Relaxed point defects in Ga2Se3 (Cc)

Each is one defect in a periodic cell, named by the atoms that it adds and removes. Nearby atoms may have rearranged, and its site needn't be the most stable one. Unless it was free, the lattice is the bulk crystal's, which may come from another functional.

One interstitial Ag atom (AgGa20Se30), relaxed in r2SCAN with the lattice free:
51
Lattice="-8.8484 -0.0049 6.3754 8.0959 -5.9558 6.4786 16.1923 -0.0081 12.9488" pbc="T T T"
Ga -1.048 -0.989 3.221
Se -0.715 -0.92 5.66
Se 6.063 -0.917 5.749
Se 2.535 -2.912 5.787
Ga 8.035 -4.881 6.504
Ga 4.91 -2.959 6.496
Ag -5.236 -0.857 6.541
Se 1.489 -1.013 8.809
Se 8.29 -0.992 8.847
Se 8.367 -4.999 8.933
Se -1.885 -3.027 8.919
Se 4.912 -2.988 8.957
Se -5.338 -0.915 9.112
Ga 0.481 -2.948 9.697
Ga 7.276 -2.925 9.714
Ga -3.032 -1.008 9.68
Ga 3.662 -0.985 9.675
Ga 10.454 -1.008 9.736
Se 3.97 -4.769 11.892
Se 10.603 -4.941 12.098
Se 3.958 -0.931 12.126
Se 0.471 -2.927 12.155
Se 7.275 -2.889 12.18
Se 14.002 -2.926 12.248
Se 10.786 -0.937 12.172
Ga 6.107 -4.92 12.912
Ga 12.787 -4.948 12.94
Ga 2.818 -2.953 12.946
Ga 9.635 -2.974 12.932
Se 6.169 -1.021 15.227
Se 12.967 -0.976 15.311
Se 6.31 -5.001 15.354
Se 13.088 -5.007 15.38
Se 2.828 -3.036 15.398
Se 9.582 -3.021 15.393
Se 16.371 -3.027 15.488
Ga 11.954 -2.947 16.096
Ga 8.354 -1 16.055
Ga 5.184 -2.943 16.159
Ga 18.717 -3.01 16.277
Se 15.39 -4.952 18.543
Se 8.551 -4.925 18.452
Se 8.478 -0.952 18.536
Se 22.073 -4.908 18.556
Se 12.053 -3.081 18.575
Ga 10.696 -4.994 19.373
Ga 17.553 -4.964 19.428
Ga 7.488 -3.063 19.406
Ga 14.409 -3.004 19.416
Se 11.021 -5.01 21.812
Se 17.803 -5.021 21.875

One interstitial Co atom (CoGa28Se42, net moment 2 μB), relaxed in r2SCAN with the lattice free:
71
Lattice="-0.0059 -11.8317 0.0123 11.3828 -0.0009 6.3922 -0.8072 17.7338 12.7545" pbc="T T T"
Se 0.142 -6.907 2.35
Se 3.53 -8.944 2.513
Se 3.653 -4.991 2.47
Se 0.136 -3.027 2.515
Se 3.466 -0.958 2.459
Se 0.282 0.948 2.478
Ga 2.304 -6.923 3.231
Ga 5.73 -0.99 3.219
Ga 2.479 -2.993 3.259
Se 5.83 -4.914 5.534
Se 2.469 1.001 5.547
Se 9.211 -10.829 5.556
Se 9.342 -6.835 5.66
Se 2.476 -2.882 5.711
Se 9.205 -2.879 5.708
Se 5.97 -0.917 5.653
Se 5.859 3.042 5.694
Se 2.613 4.987 5.653
Ga 8.217 -8.884 6.434
Ga 8 -4.91 6.405
Ga 4.844 -2.977 6.42
Ga 4.645 1.023 6.403
Ga 1.467 2.944 6.412
Ga 1.277 6.92 6.397
Ga 11.366 -10.788 6.452
Se 1.415 -0.985 8.735
Se 8.157 -0.98 8.735
Se 4.791 4.964 8.747
Se 8.3 -4.976 8.847
Se 1.573 6.858 8.842
Se 4.814 -2.999 8.879
Se 4.934 0.951 8.85
Se 1.435 2.889 8.876
Se 8.172 2.893 8.882
Ga 7.176 -2.925 9.612
Ga 3.593 -0.984 9.584
Ga 10.323 -0.984 9.608
Ga 3.794 3.007 9.571
Ga 10.526 2.999 9.633
Ga 0.251 4.921 9.559
Ga 6.98 4.921 9.576
Ga 0.426 8.904 9.598
Se 3.818 6.993 11.813
Se 7.112 1.004 11.921
Se 10.488 6.917 11.928
Se 0.377 12.822 11.886
Se 10.623 -0.92 12.046
Se 7.291 4.986 12.025
Se 3.897 10.904 12.021
Se 3.77 3.006 12.077
Se 10.488 3.04 12.09
Se 0.492 4.963 12.05
Se 0.389 8.946 12.065
Se 7.139 8.96 12.065
Ga 9.287 1.007 12.791
Ga 6.167 2.952 12.825
Co 2.796 5.092 12.836
Ga 6.004 6.918 12.784
Ga 2.727 8.895 12.82
Ga 9.506 8.863 12.808
Ga 2.523 12.802 12.796
Ga -0.638 14.718 12.822
Se 6.077 10.836 15.097
Se 9.435 4.935 15.161
Se 6.209 6.854 15.22
Se 9.579 12.764 15.221
Se 9.45 8.807 15.265
Se 6.091 14.716 15.263
Ga 5.084 8.914 16.005
Ga 8.246 10.833 15.974
Ga 8.463 14.807 16.008

One interstitial C atom (CGa28Se42), relaxed in r2SCAN with the lattice free:
71
Lattice="-0.0485 -11.8815 -0.035 11.3488 0.0653 6.3445 -0.9053 -17.788 12.6589" pbc="T T T"
Se 3.537 -1.047 2.181
Se 0.212 -10.925 2.333
Se 0.138 -6.925 2.28
Se 0.111 -14.89 2.433
Se 3.65 -4.984 2.428
Se 3.514 -8.933 2.477
Ga 2.301 -6.901 3.162
Ga 2.529 -2.941 3.174
Ga 5.663 -0.925 3.179
Se 2.139 -11.699 4.912
Se 9.101 -10.763 5.41
Se 5.81 -4.813 5.482
Se 2.401 -14.795 5.599
Se 5.821 -12.672 5.585
Se 5.854 -8.684 5.626
Se 2.606 -6.796 5.591
Se 9.324 -6.762 5.59
Se 9.19 -2.799 5.638
C 2.753 -10.376 5.887
Ga 1.175 -16.807 6.295
Ga 4.771 -14.76 6.338
Ga 8.201 -8.811 6.342
Ga 7.986 -4.833 6.335
Ga 4.614 -10.663 6.424
Ga 1.578 -8.881 6.37
Se 4.709 -18.771 8.619
Se 1.384 -12.821 8.621
Se 8.077 -12.82 8.611
Se 1.487 -16.843 8.733
Se 8.215 -16.809 8.743
Se 1.382 -20.793 8.792
Se 4.729 -14.843 8.79
Se 8.15 -8.887 8.801
Se 4.925 -10.873 8.855
Ga 3.735 -20.703 9.533
Ga 0.152 -18.778 9.467
Ga 6.884 -18.747 9.475
Ga 0.392 -14.775 9.48
Ga 7.096 -14.759 9.5
Ga 3.55 -12.806 9.511
Ga 10.248 -12.792 9.479
Ga 10.516 -8.802 9.514
Se 0.283 -22.681 11.793
Se 3.634 -16.749 11.806
Se 10.345 -16.746 11.798
Se 7.081 -10.753 11.826
Se 0.262 -26.6 11.902
Se 3.755 -24.645 11.923
Se 0.413 -18.69 11.904
Se 7.153 -18.668 11.92
Se 10.476 -12.769 11.933
Se 3.668 -20.65 11.974
Se 7.005 -14.706 11.954
Se 10.554 -8.808 11.964
Ga 2.611 -26.695 12.664
Ga 2.456 -22.687 12.65
Ga -0.702 -20.741 12.67
Ga 6.034 -20.714 12.692
Ga 5.814 -16.739 12.651
Ga 9.358 -14.81 12.686
Ga 9.254 -10.77 12.686
Se 5.963 -24.67 14.925
Se 9.335 -18.734 14.934
Se 9.471 -22.717 15.091
Se 5.982 -20.747 15.146
Se 6.105 -16.796 15.094
Se 9.368 -14.809 15.144
Ga 4.987 -26.602 15.833
Ga 8.129 -24.648 15.807
Ga 8.351 -20.658 15.844
Ga 10.37 -28.569 18.91

One interstitial Ni atom (Ga28NiSe42), relaxed in r2SCAN with the lattice free:
71
Lattice="0.003 -11.8008 -0.0055 11.3424 0.0001 6.2961 -0.8756 -17.695 12.6916" pbc="T T T"
Se 0.153 -6.899 2.298
Se 3.514 -0.997 2.29
Se 0.293 -10.874 2.435
Se 3.653 -4.969 2.436
Se 0.166 -14.831 2.471
Se 3.53 -8.928 2.459
Ga 2.32 -6.9 3.168
Ga 2.525 -2.923 3.192
Se 9.172 -10.811 5.438
Se 2.451 -10.803 5.472
Se 5.815 -4.904 5.476
Se 2.469 -14.669 5.639
Se 5.96 -12.723 5.59
Se 5.836 -8.767 5.631
Se 2.602 -6.83 5.608
Se 9.326 -6.834 5.594
Se 9.194 -2.873 5.61
Ga 1.265 -16.704 6.335
Ga 4.626 -10.791 6.328
Ga 8.194 -8.881 6.34
Ga 7.993 -4.904 6.324
Ga 4.833 -14.767 6.351
Ga 1.464 -8.871 6.362
Se 4.759 -18.693 8.633
Se 8.126 -12.781 8.621
Se 1.375 -12.792 8.656
Se 1.409 -20.73 8.811
Se 1.531 -16.773 8.78
Se 8.276 -16.775 8.758
Se 4.775 -14.823 8.803
Se 4.901 -10.869 8.771
Se 8.145 -8.931 8.795
Ga 3.773 -20.626 9.52
Ga 0.199 -18.703 9.516
Ga 6.936 -18.702 9.486
Ga 0.397 -14.733 9.539
Ga 7.14 -14.719 9.5
Ga 3.561 -12.796 9.495
Ga 10.304 -12.802 9.468
Ga 10.512 -8.827 9.493
Se 0.321 -22.6 11.822
Se 3.699 -16.692 11.795
Se 10.436 -16.717 11.772
Se 7.04 -10.878 11.77
Se 7.213 -18.646 11.924
Se 10.588 -12.73 11.912
Se 10.441 -8.771 11.942
Se 0.335 -26.471 11.98
Se 3.864 -24.525 11.957
Se 3.717 -20.572 11.975
Se 0.469 -18.623 11.958
Se 7.076 -14.638 11.978
Ga -0.87 -28.496 12.684
Ga 2.708 -26.576 12.702
Ga 2.496 -22.586 12.686
Ga -0.66 -20.667 12.714
Ga 6.075 -20.696 12.688
Ga 5.868 -16.705 12.66
Ga 9.465 -14.774 12.665
Ni 6.03 -12.731 12.74
Ga 9.242 -10.816 12.65
Se 9.369 -18.701 14.95
Se 5.963 -24.502 15.043
Se 9.51 -22.673 15.085
Se 6.019 -20.731 15.144
Se 6.148 -16.761 15.101
Se 9.373 -14.836 15.115
Ga 8.197 -24.604 15.831
Ga 4.81 -18.695 15.844
Ga 5.011 -26.529 15.858
Ga 8.382 -20.627 15.851

One interstitial O atom (Ga28OSe42), relaxed in r2SCAN with the lattice free:
71
Lattice="-0.0305 -11.8823 -0.0684 11.3422 0.0661 6.4353 -0.7931 -17.7519 12.639" pbc="T T T"
Se 0.158 -6.93 2.308
Se 3.532 -1.009 2.28
Se 0.134 -14.897 2.406
Se 0.272 -10.946 2.363
Se 3.427 -9.002 2.373
Se 3.655 -4.977 2.405
Ga 2.343 -6.923 3.128
Ga 2.532 -2.925 3.184
O 5.763 -9.691 4.845
Se 5.94 -12.771 5.542
Se 2.435 -10.802 5.46
Se 5.812 -4.832 5.536
Se 2.446 -14.726 5.57
Se 8.945 -10.637 5.586
Se 2.584 -6.815 5.581
Se 9.316 -6.769 5.721
Se 9.168 -2.793 5.7
Ga 4.691 -10.696 6.083
Ga 1.244 -16.754 6.264
Ga 4.811 -14.768 6.329
Ga 11.159 -10.74 6.377
Ga 1.502 -8.874 6.376
Se 5.662 -8.268 6.434
Ga 7.988 -4.828 6.392
Ga 8.086 -8.701 6.642
Se 4.964 -18.865 8.538
Se 1.405 -12.836 8.594
Se 1.548 -16.827 8.705
Se 8.123 -12.802 8.653
Se 4.926 -10.957 8.662
Se 1.479 -20.773 8.762
Se 8.292 -16.756 8.773
Se 4.769 -14.857 8.788
Se 8.257 -8.922 9.049
Ga 3.852 -20.838 9.449
Ga 0.23 -18.755 9.464
Ga 0.419 -14.772 9.471
Ga 7.119 -14.726 9.539
Ga 3.574 -12.811 9.472
Ga 7.126 -18.741 9.572
Ga 10.278 -12.798 9.558
Ga 10.615 -8.818 9.68
Se 0.364 -22.633 11.757
Se 3.7 -16.746 11.76
Se 0.316 -26.578 11.851
Se 3.822 -24.627 11.851
Se 3.768 -20.641 11.886
Se 0.426 -18.606 11.907
Se 10.405 -16.706 11.861
Se 7.102 -10.832 11.907
Se 7.226 -18.673 11.971
Se 7.064 -14.685 11.996
Se 10.575 -12.735 11.999
Se 10.482 -8.755 12.119
Ga 2.677 -26.677 12.572
Ga 2.537 -22.671 12.61
Ga 5.867 -16.741 12.628
Ga 6.112 -20.758 12.689
Ga -0.613 -20.699 12.656
Ga 9.425 -14.77 12.751
Ga 9.27 -10.806 12.783
Se 9.416 -18.752 15.001
Se 6.241 -16.89 15.006
Se 6.079 -20.82 15.139
Se 5.925 -24.759 15.182
Se 9.495 -22.788 15.158
Se 9.392 -14.838 15.212
Ga 4.99 -26.834 15.75
Ga 4.899 -18.777 15.821
Ga 8.143 -24.722 15.928
Ga 8.439 -20.695 15.887

One interstitial F atom (FGa28Se42), relaxed in r2SCAN with the lattice free:
71
Lattice="-0.0147 -11.7957 0.0024 11.3808 0.0127 6.2795 -0.8558 17.6899 12.6542" pbc="T T T"
Se 0.05 -6.779 2.249
Se 3.476 -0.959 2.346
Se 3.578 -8.925 2.408
Se 3.6 -5.002 2.438
Se 0.207 0.882 2.401
Se 0.127 -3.047 2.469
Ga 5.679 -1.001 3.147
Ga 2.185 -7.011 3.226
Ga 2.51 -2.953 3.159
F 1.28 3.017 4.057
Se 9.153 -10.786 5.394
Se 5.81 -4.91 5.448
Se 9.31 -6.831 5.58
Se 2.443 -2.857 5.623
Se 9.2 -2.865 5.603
Se 5.98 -0.944 5.588
Se 5.823 3.026 5.597
Se 2.648 5.028 5.649
Se 2.438 0.805 5.7
Ga 1.416 2.927 6.114
Ga 11.326 -10.811 6.264
Ga 7.989 -4.893 6.304
Ga 4.809 -2.972 6.322
Ga 4.667 0.993 6.349
Ga 1.269 6.905 6.341
Ga 8.171 -8.874 6.351
Se 8.077 -1.001 8.603
Se 4.745 4.917 8.629
Se 8.235 -4.976 8.746
Se 1.349 -0.968 8.66
Se 1.393 2.868 8.722
Se 4.731 -3.028 8.775
Se 4.922 0.949 8.796
Se 8.183 2.865 8.776
Se 1.51 6.829 8.782
Ga 10.269 -1.011 9.418
Ga 6.938 4.848 9.445
Ga 7.096 -2.942 9.482
Ga 3.557 -0.975 9.467
Ga 3.713 2.983 9.483
Ga 10.661 3.038 9.544
Ga 0.206 4.849 9.478
Ga 0.386 8.866 9.526
Se 7.008 0.947 11.798
Se 3.698 6.858 11.754
Se 10.463 6.881 11.768
Se 0.326 12.759 11.791
Se 10.542 -0.924 11.868
Se 0.448 4.947 11.927
Se 7.201 4.943 11.897
Se 7.08 8.908 11.935
Se 3.83 10.861 11.902
Se 3.68 3.031 11.952
Se 10.331 3.055 12.001
Se 0.332 8.907 11.979
Ga 9.198 0.999 12.621
Ga 6.043 2.913 12.644
Ga 5.873 6.872 12.617
Ga 2.72 8.805 12.636
Ga 9.454 8.821 12.629
Ga 2.503 12.791 12.671
Ga -0.669 14.7 12.67
Se 6.028 10.823 14.941
Se 9.374 4.943 14.976
Se 6.159 6.81 15.057
Se 9.405 8.776 15.085
Se 9.526 12.73 15.06
Se 6.025 14.66 15.1
Ga 5.048 8.871 15.791
Ga 8.201 10.804 15.796
Ga 8.395 14.777 15.801
